Relaxed structures: Pnma TiSi(210) on Im-3m Ta(100)

2 cells of TiSi(210) on 9 of Ta(100), with [001] along [001]; the film is strained by +1.5% and −0.9% in the plane and +0.2% along its normal. The learned potential PET-MAD placed the film on the substrate, for up to three pairs of terminations. DFT then relaxed up to 6 Å on each side of the interface, with the rest of the substrate held and the rest of the film rigid, and the same atoms of each slab alone.

The interface (40 Si, 63 Ta and 40 Ti atoms), relaxed in r2SCAN+rVV10:
143
Lattice="9.8821 0 0 0 9.8821 0 0 0 35.84" pbc="T T F"
Ta 3.288 -0.001 6.812
Ta 6.582 -0.001 6.812
Ta 9.876 -0.001 6.812
Ta 3.288 3.293 6.812
Ta 6.582 3.293 6.812
Ta 9.876 3.293 6.812
Ta 3.288 6.587 6.812
Ta 6.582 6.587 6.812
Ta 9.876 6.587 6.812
Ta 1.643 1.644 8.252
Ta 4.937 1.644 8.252
Ta 8.231 1.644 8.252
Ta 1.643 4.938 8.252
Ta 4.937 4.938 8.252
Ta 8.231 4.938 8.252
Ta 1.643 8.232 8.252
Ta 4.937 8.232 8.252
Ta 8.231 8.232 8.252
Ta 3.292 3.292 9.918
Ta 6.586 3.292 9.918
Ta 9.88 3.292 9.918
Ta 3.292 6.586 9.918
Ta 6.586 6.586 9.918
Ta 9.88 6.586 9.918
Ta 3.292 9.88 9.918
Ta 6.586 9.88 9.918
Ta 9.88 9.88 9.918
Ta 1.647 1.647 11.596
Ta 4.941 1.647 11.596
Ta 8.235 1.647 11.596
Ta 1.647 4.941 11.596
Ta 4.941 4.941 11.596
Ta 8.235 4.941 11.596
Ta 1.647 8.235 11.596
Ta 4.941 8.235 11.596
Ta 8.235 8.235 11.596
Ta 3.263 0.035 13.232
Ta 6.625 0.023 13.243
Ta 6.601 3.285 13.249
Ta 3.274 6.591 13.217
Ta 6.613 6.559 13.204
Ta 0.012 0.017 13.293
Ta 0.012 3.296 13.281
Ta 3.261 3.284 13.261
Ta 0.012 6.606 13.253
Ta 4.927 8.242 14.731
Ta 4.917 1.665 14.82
Ta 4.944 4.883 14.824
Ta 8.298 1.664 14.94
Ta 1.661 4.992 14.903
Ta 8.228 4.972 14.879
Ta 8.272 8.221 14.901
Ta 1.657 8.28 14.925
Ta 1.588 1.623 14.993
Ta 6.517 9.783 16.279
Ta 6.477 6.6 16.364
Ta 3.498 6.696 16.373
Ta 6.599 3.23 16.454
Ta 3.226 3.299 16.518
Ta 3.471 0.132 16.62
Ta 0.007 3.607 16.62
Ta 0.004 6.633 16.747
Ta 9.795 9.653 16.73
Si 4.954 4.974 17.793
Si 2.037 8.201 17.858
Si 7.792 8.147 18.014
Si 1.617 3.196 18.538
Ti 7.644 5.524 18.571
Ti 2.523 5.608 18.583
Ti 1.519 0.737 18.755
Ti 6.446 0.673 18.766
Si 6.472 3.224 18.898
Ti 5.211 7.531 18.884
Si 0.102 4.988 19.066
Si 8.996 0.042 19.243
Ti 4.036 2.608 19.16
Ti 8.931 2.595 19.163
Si 4.021 9.843 19.19
Ti 0.129 7.589 19.337
Si 6.436 5.897 20.793
Si 2.686 0.976 20.931
Si 7.613 0.994 20.939
Si 1.542 5.929 20.889
Ti 2.675 8.25 20.934
Ti 7.638 8.252 20.949
Ti 1.529 3.346 21.066
Ti 6.473 3.335 21.264
Ti 5.206 0.373 21.528
Ti 3.962 5.335 21.528
Ti 8.892 5.318 21.514
Ti 0.27 0.383 21.559
Si 5.094 7.663 21.59
Si 9.031 2.744 21.711
Si 4.083 2.76 21.681
Si 0.146 7.661 21.767
Si 2.663 3.709 23.334
Si 6.554 8.637 23.288
Si 1.646 8.652 23.313
Si 7.631 3.708 23.395
Ti 2.744 1.112 23.469
Ti 7.685 1.112 23.469
Ti 1.549 6.052 23.468
Ti 6.49 6.052 23.468
Ti 0.271 3.11 23.969
Ti 5.212 3.11 23.969
Ti 4.023 8.051 23.97
Ti 8.964 8.051 23.97
Si 0.203 0.521 24.109
Si 5.144 0.521 24.109
Si 4.092 5.462 24.108
Si 9.033 5.462 24.108
Si 1.657 1.458 25.729
Si 6.598 1.458 25.729
Si 2.637 6.399 25.726
Si 7.578 6.399 25.726
Ti 2.763 3.816 25.902
Ti 7.704 3.816 25.902
Ti 1.527 8.756 25.902
Ti 6.468 8.756 25.902
Ti 4.036 0.857 26.421
Ti 8.977 0.857 26.421
Ti 0.257 5.798 26.421
Ti 5.198 5.798 26.421
Si 0.248 3.209 26.505
Si 5.189 3.209 26.505
Si 4.045 8.15 26.505
Si 8.986 8.15 26.505
Ti 1.561 1.532 28.227
Ti 6.502 1.532 28.227
Ti 2.735 6.473 28.225
Ti 7.676 6.473 28.225
Si 1.575 4.143 28.36
Si 6.516 4.143 28.36
Si 2.718 9.083 28.357
Si 7.659 9.083 28.357
Ti 3.996 3.509 28.662
Ti 8.937 3.509 28.662
Ti 0.296 8.449 28.661
Ti 5.237 8.449 28.661
Si 4.116 0.98 29.083
Si 9.057 0.98 29.083
Si 0.179 5.918 29.085
Si 5.12 5.918 29.085

The strained slab of Pnma TiSi(210) alone (40 Si and 40 Ti atoms), relaxed in r2SCAN+rVV10:
80
Lattice="9.8821 0 0 0 9.8821 0 0 0 24" pbc="T T F"
Si 1.645 3.197 6.646
Si 6.586 3.196 6.646
Si 2.612 8.138 6.646
Si 7.553 8.138 6.646
Ti 1.501 0.664 7.038
Ti 6.442 0.663 7.038
Ti 2.757 5.604 7.038
Ti 7.698 5.604 7.038
Si 4.029 0.033 7.329
Si 8.97 0.033 7.329
Si 0.229 4.974 7.329
Si 5.17 4.974 7.329
Ti 4.018 2.638 7.485
Ti 8.959 2.638 7.485
Ti 0.239 7.578 7.485
Ti 5.18 7.578 7.485
Si 2.709 0.981 9.191
Si 7.65 0.982 9.191
Si 1.548 5.923 9.19
Si 6.49 5.923 9.19
Ti 1.538 3.326 9.304
Ti 6.479 3.326 9.304
Ti 2.72 8.267 9.305
Ti 7.661 8.267 9.305
Ti 0.284 0.381 9.797
Ti 5.225 0.381 9.797
Ti 3.974 5.322 9.796
Ti 8.915 5.322 9.796
Si 4.097 2.733 9.993
Si 9.038 2.733 9.993
Si 0.16 7.674 9.994
Si 5.101 7.674 9.994
Si 2.642 3.694 11.605
Si 7.583 3.694 11.605
Si 1.616 8.635 11.606
Si 6.557 8.635 11.606
Ti 2.726 1.095 11.749
Ti 7.667 1.095 11.749
Ti 1.531 6.036 11.748
Ti 6.472 6.036 11.748
Ti 0.253 3.094 12.248
Ti 5.194 3.094 12.248
Ti 4.005 8.034 12.249
Ti 8.946 8.034 12.249
Si 0.186 0.505 12.389
Si 5.127 0.505 12.389
Si 4.074 5.446 12.388
Si 9.015 5.446 12.388
Si 1.639 1.441 14.008
Si 6.58 1.441 14.008
Si 2.619 6.383 14.006
Si 7.56 6.383 14.006
Ti 2.746 3.799 14.181
Ti 7.687 3.799 14.181
Ti 1.509 8.74 14.182
Ti 6.45 8.74 14.182
Ti 4.019 0.84 14.701
Ti 8.959 0.84 14.701
Ti 0.239 5.782 14.701
Ti 5.18 5.782 14.701
Si 0.23 3.193 14.785
Si 5.171 3.193 14.785
Si 4.027 8.133 14.784
Si 8.969 8.133 14.784
Ti 1.543 1.515 16.506
Ti 6.484 1.515 16.506
Ti 2.717 6.456 16.505
Ti 7.658 6.456 16.505
Si 1.557 4.126 16.64
Si 6.498 4.126 16.64
Si 2.7 9.066 16.637
Si 7.641 9.066 16.637
Ti 3.978 3.493 16.941
Ti 8.919 3.493 16.941
Ti 0.278 8.433 16.941
Ti 5.219 8.433 16.941
Si 4.098 0.963 17.363
Si 9.039 0.963 17.363
Si 0.161 5.901 17.365
Si 5.102 5.901 17.365
